Relaxed structures from a DFT study of interstitial H in a stack of amorphous HfO2 between Ru(0001) electrodes

They can include metastable forms and reference structures, such as a clean host or a free molecule. Learned potentials proposed many of the starting structures, and made any amorphous part.

A periodic cell (Hf43O86Ru75), relaxed in HSE06:
204
Lattice="9.7515 0 0 0.3751 9.7442 0 0.8912 0.2495 27.3937" pbc="T T T"
Ru 4.947 1.586 0.009
Ru 9.425 0.285 0.088
Ru 2.258 0.908 0.106
Ru 7.514 2.233 0.092
Ru 2.941 3.426 0.051
Ru 5.723 4.112 0.068
Ru 8.259 4.756 0.123
Ru 9.028 7.338 0.061
Ru 1.902 8.085 0.055
Ru 0.368 2.781 0.175
Ru 6.402 1.101 2.047
Ru 2.662 5.021 2.015
Ru 5.273 5.677 2.035
Ru 3.416 7.59 2.033
Ru 6.038 8.252 2.031
Ru 3.788 0.44 2.071
Ru 9.023 1.744 2.149
Ru 4.526 3.055 2.052
Ru 7.895 6.295 2.065
Ru 0.787 6.938 2.051
Ru 8.642 8.882 2.078
Ru 1.542 9.54 2.081
Ru 1.901 2.397 2.174
Ru 7.163 3.677 2.167
Ru 9.787 4.358 2.153
Ru 9.39 0.213 4.204
Ru 2.308 0.851 4.195
Ru 4.91 1.527 4.188
Ru 7.523 2.161 4.215
Ru 0.389 2.839 4.207
Ru 3.042 3.541 4.194
Ru 5.627 4.17 4.165
Ru 8.286 4.797 4.207
Ru 1.199 5.454 4.189
Ru 3.782 6.069 4.194
Ru 6.4 6.736 4.191
Ru 9.044 7.389 4.204
Ru 1.902 8.025 4.212
Ru 4.535 8.69 4.182
Ru 7.147 9.323 4.18
Ru 1.909 2.382 6.228
Ru 3.763 0.424 6.332
Ru 6.398 1.095 6.308
Ru 9.024 1.736 6.308
Ru 4.526 3.09 6.323
Ru 7.107 3.709 6.301
Ru 9.779 4.374 6.316
Ru 7.914 6.274 6.286
Ru 0.778 6.956 6.338
Ru 3.408 7.599 6.315
Ru 6.002 8.24 6.318
Ru 8.641 8.895 6.343
Ru 1.515 9.537 6.321
Ru 2.66 5.002 6.367
Ru 5.288 5.654 6.359
Ru 0.483 2.837 8.244
Ru 4.96 1.615 8.324
Ru 7.422 2.213 8.297
Ru 3.006 3.413 8.341
Ru 5.645 4.117 8.346
Ru 1.91 8.066 8.343
Ru 9.413 0.207 8.414
Ru 2.267 0.878 8.355
Ru 8.304 4.611 8.372
Ru 1.173 5.471 8.414
Ru 6.475 6.772 8.417
Ru 8.982 7.384 8.377
Ru 4.485 8.668 8.374
Ru 7.047 9.399 8.352
Ru 3.77 6.101 8.459
O 1.737 2.433 9.92
O 7.749 7.183 10.162
O 8.727 3.607 10.337
O 6.396 0.441 10.373
O 9.303 0.36 10.623
O 1.231 5.405 10.59
O 3.655 6.037 10.768
Hf 8.889 5.585 10.934
Hf 5.64 6.361 10.921
Hf 2.026 7.366 10.976
Hf 2.846 3.963 11.13
Hf 4.459 0.298 11.201
Hf 9.823 2.213 11.208
Hf 8.17 8.959 11.204
O 4.024 2.227 11.53
O 6.978 5.175 11.686
O 5.932 8.159 11.72
O 3.017 9.083 11.729
O 9.757 7.457 11.787
O 1.327 3.339 12.296
O 3.709 4.368 12.856
O 9.151 5.095 12.905
O 2.246 6.99 13.113
O 4.838 0.41 13.191
O 9.352 1.718 13.197
O 7.861 9.39 13.17
O 5.517 6.202 13.524
O 6.33 3.089 13.603
Hf 4.469 2.502 13.701
O 2.396 1.542 13.843
Hf 7.265 4.811 13.827
Hf 6.194 8.177 13.799
Hf 2.688 9.29 13.834
Hf 10.008 6.65 13.884
O 7.886 6.98 14.225
Hf 0.937 2.94 14.344
Hf 3.63 5.91 14.314
O 10.503 8.727 14.39
O 4.233 8.152 14.504
O 1.532 5.007 14.571
Hf 8.508 0.612 14.744
O 8.871 3.726 15.097
O 4.202 4.163 15.234
O 4.45 1.577 15.647
O 6.937 5.125 15.809
O 6.35 8.485 15.85
O 10 1.456 15.874
O 2.663 9.471 15.923
O 9.699 6.544 15.956
O 7.371 1.553 16.102
O 2.725 6.754 16.117
O 1.98 3.099 16.242
O 8.883 8.947 16.345
Hf 4.645 9.457 16.468
Hf 7.54 6.929 16.634
Hf 1.131 8.308 16.612
Hf 1.458 5.111 16.667
Hf 7.921 3.521 16.88
Hf 4.093 3.132 16.951
Hf 0.994 1.936 17.745
O 5.428 6.49 17.732
O 5.938 3.524 17.788
O 9.966 3.947 17.842
O 3.172 4.769 17.813
Hf 7.55 0.282 17.855
O 5.561 0.586 17.958
O 7.968 5.358 18.053
O 1.216 6.708 18.084
O 3.05 1.77 18.222
O 3.886 8.759 18.162
O 1.027 9.626 18.188
O 8.528 2.017 18.399
Hf 3.432 6.776 18.416
O 7.646 8.058 18.392
Hf 6.079 5.144 19.066
Hf 4.359 0.714 19.632
Hf 9.554 5.494 19.642
O 8.662 9.767 20.001
O 4.32 5.935 20.096
O 2.519 7.555 20.088
O 1.539 4.799 20.249
Hf 1.091 8.983 20.22
O 7.376 6.155 20.333
O 9.563 7.413 20.416
O 5.557 8.644 20.384
O 10.414 1.522 20.471
O 8.579 3.94 20.476
O 6.13 1.361 20.646
Hf 7.534 8.153 20.604
O 5.794 4.011 20.722
Hf 8.368 1.987 20.802
O 3.25 9.71 20.824
O 3.609 2.471 20.889
Hf 3.096 4.526 21.351
Hf 4.066 7.703 21.449
Hf 2.037 1.4 22.096
Hf 7.09 5.021 22.061
Hf 5.326 2.412 22.208
O 1.241 9.224 22.245
O 5.815 6.737 22.304
O 7.316 2.99 22.497
O 2.892 6.221 22.48
O 8.909 5.653 22.646
O 8.845 1.227 22.749
O 1.95 3.4 22.732
O 7.739 8.492 22.677
O 3.985 1.128 23.021
O 4.685 4.178 22.974
O 4.063 8.302 23.431
Hf 9.412 9.055 23.557
O 1.726 1.241 24.185
O 6.916 5.255 24.182
Hf 6.109 7.378 24.214
O 10.332 7.396 24.265
Hf 7.97 2.162 24.371
Hf 2.601 6.882 24.364
O 5.971 2.313 24.468
O 9.331 3.609 24.59
Hf 9.093 5.745 24.571
Hf 1.616 3.202 24.761
Hf 3.926 9.955 24.776
Hf 5.273 4.211 24.951
O 1.6 5.28 25.131
O 4.549 6.238 25.12
O 8.417 0.356 25.181
O 7.854 7.295 25.279
O 5.656 9.044 25.32
O 3.523 3.373 25.396
O 2.64 8.563 25.468
Ru 4.664 6.304 27.33
Ru 7.384 6.978 27.349
Ru 1.964 5.606 27.35
Ru 5.453 8.966 27.38
Ru 8.113 9.645 27.362
